Relaxed surfaces of YGeO (P4/nmm)

Miller indices refer to the conventional cell with roughly a = 3.8 Å, c = 7.0 Å. A slab's termination, or an adsorbate's site, needn't be the most stable one. Unless it was free, the lattice is the bulk crystal's, which may come from another functional.

A (201) slab (12 Ge, 12 O and 12 Y atoms), relaxed in r2SCAN:
36
Lattice="3.8802 0 0 0 15.2489 0 0 0 26.5574" pbc="T T F"
Y 0.97 8.972 8.524
O 2.91 9.784 8.452
O 0.97 2.976 8.561
Y 2.91 3.924 8.942
Ge 0.97 12.843 8.89
Ge 2.91 14.407 9.326
Ge 0.97 6.285 9.762
Y 0.97 1.412 10.166
O 0.97 9.832 10.444
O 2.91 2.49 10.51
Y 2.91 10.918 10.536
Ge 2.91 5.94 11.402
Ge 0.97 13.618 11.375
Y 0.97 8.372 12.133
O 0.97 1.895 12.344
O 2.91 9.471 12.285
Y 2.91 2.935 12.71
Ge 2.91 12.955 13.175
Ge 0.97 5.476 13.382
Y 0.97 0.246 13.848
O 2.91 1.287 14.214
O 0.97 8.96 14.273
Y 2.91 10.058 14.425
Ge 2.91 4.812 15.183
Ge 0.97 12.491 15.155
O 0.97 0.691 16.047
Y 0.97 7.513 16.021
O 2.91 8.598 16.114
Y 2.91 1.77 16.391
Ge 2.91 12.145 16.795
Ge 0.97 4.023 17.231
Y 0.97 14.507 17.615
Ge 2.91 5.588 17.668
O 2.91 0.206 17.997
Y 2.91 9.458 18.033
O 0.97 8.646 18.105
